Relaxed crystal structures

SrCo3O6 (C2), relaxed in r2SCAN+U:
{"group": "C2", "cell": {"a": 4.874, "b": 8.432, "c": 11.577, "beta": 90.82}, "sites": [["Sr", "4c", 0.1633, 0, 0.25], ["Co", "2a", 0, 0.1672, 0], ["Co", "2a", 0, 0.4996, 0], ["Co", "2a", 0, 0.8321, 0], ["Co", "2b", 0, 0.1727, 0.5], ["Co", "2b", 0, 0.5052, 0.5], ["Co", "2b", 0, 0.8376, 0.5], ["O", "4c", 0.1623, 0.3352, 0.9149], ["O", "4c", 0.1623, 0.6641, 0.9149], ["O", "4c", 0.1669, 0.0071, 0.5845], ["O", "4c", 0.1673, 0.9996, 0.9159], ["O", "4c", 0.168, 0.3368, 0.5847], ["O", "4c", 0.1737, 0.6714, 0.5852]]}

Sr2Co2O5 (Pm), relaxed in r2SCAN+U:
{"group": "Pm", "cell": {"a": 5.493, "b": 9.195, "c": 5.555, "beta": 119.52}, "sites": [["Sr", "1a", 0, 0, 0], ["Sr", "1b", 0.3131, 0.5, 0.6402], ["Sr", "2c", 0.6555, 0.1946, 0.3178], ["Co", "2c", 0.0035, 0.3351, 0.9885], ["Co", "2c", 0.325, 0.1375, 0.6576], ["O", "1a", 0.0331, 0, 0.4914], ["O", "1a", 0.4479, 0, 0.9678], ["O", "1a", 0.5307, 0, 0.5651], ["O", "1b", 0.2218, 0.5, 0.1215], ["O", "2c", 0.0912, 0.2725, 0.7257], ["O", "2c", 0.1975, 0.2282, 0.3078], ["O", "2c", 0.6365, 0.2859, 0.8543]]}

Sr2Co2O5 (Amm2), relaxed in r2SCAN+U:
{"group": "Amm2", "cell": {"a": 7.964, "b": 7.846, "c": 7.736}, "sites": [["Sr", "8f", 0.2184, 0.2602, 0], ["Co", "2a", 0, 0, 0.2481], ["Co", "2a", 0, 0, 0.7518], ["Co", "2b", 0.5, 0, 0.1848], ["Co", "2b", 0.5, 0, 0.8143], ["O", "4e", 0.5, 0.168, -0.0005], ["O", "4c", 0.2839, 0, 0.2619], ["O", "4c", 0.2838, 0, 0.7371], ["O", "2a", 0, 0, 0.0128], ["O", "2a", 0, 0, 0.4865], ["O", "4d", 0, 0.2639, 0.2501]]}

Sr2Co2O5 (Amm2), relaxed in HSE06:
{"group": "Amm2", "cell": {"a": 8.045, "b": 7.819, "c": 7.531}, "sites": [["Sr", "8f", 0.2201, 0.2597, 0], ["Co", "2a", 0, 0, 0.2474], ["Co", "2a", 0, 0, 0.7502], ["Co", "2b", 0.5, 0, 0.187], ["Co", "2b", 0.5, 0, 0.8112], ["O", "4e", 0.5, 0.1686, 1.0009], ["O", "4c", 0.2835, 0, 0.2607], ["O", "4c", 0.2883, 0, 0.7335], ["O", "2a", 0, 0, 0.0058], ["O", "2a", 0, 0, 0.4927], ["O", "4d", 0, 0.2633, 0.2501]]}

Sr4Co4O9 (P2/m), relaxed in r2SCAN+U:
{"group": "P2/m", "cell": {"a": 5.501, "b": 7.88, "c": 5.627, "beta": 90.54}, "sites": [["Sr", "4o", 0.2767, 0.22, 0.7465], ["Co", "2m", 0.2498, 0, 0.2396], ["Co", "2n", 0.1653, 0.5, 0.2024], ["O", "1a", 0, 0, 0], ["O", "1g", 0.5, 0, 0.5], ["O", "1d", 0.5, 0, 0], ["O", "4o", 0.2342, 0.283, 0.2939], ["O", "2n", 0.1874, 0.5, 0.8587]]}

Sr2Co2O5 (C2), relaxed in r2SCAN+U:
{"group": "C2", "cell": {"a": 5.574, "b": 9.501, "c": 9.214, "beta": 88.92}, "sites": [["Sr", "2a", 0, 0.667, 0], ["Sr", "2b", 0, 0.0028, 0.5], ["Sr", "4c", 0.0038, 0.3349, 0.1976], ["Co", "4c", 0.013, -0.0004, 0.1369], ["Co", "4c", 0.0184, 0.6578, 0.3371], ["O", "4c", 0.0007, 0.8424, 0.2849], ["O", "4c", 0.2886, 0.0738, 0.2276], ["O", "4c", 0.8208, 0.108, 0.2735], ["O", "2a", 0, 0.1469, 0], ["O", "4c", 0.2233, 0.9167, 0.9899], ["O", "2b", 0, 0.5427, 0.5]]}

Sr2Co2O5 (Amm2), relaxed in r2SCAN+U:
{"group": "Amm2", "cell": {"a": 8.085, "b": 7.81, "c": 7.534}, "sites": [["Sr", "8f", 0.2202, 0.2413, 0], ["Co", "2a", 0, 0, 0.2504], ["Co", "2a", 0, 0, 0.7482], ["Co", "2b", 0.5, 0, 0.3103], ["Co", "2b", 0.5, 0, 0.6883], ["O", "2a", 0, 0, 0.5059], ["O", "2a", 0, 0, 0.993], ["O", "4c", 0.283, 0, 0.7604], ["O", "4c", 0.2871, 0, 0.2347], ["O", "4d", 0, 0.2403, 0.2501], ["O", "4e", 0.5, 0.1699, 0.501]]}
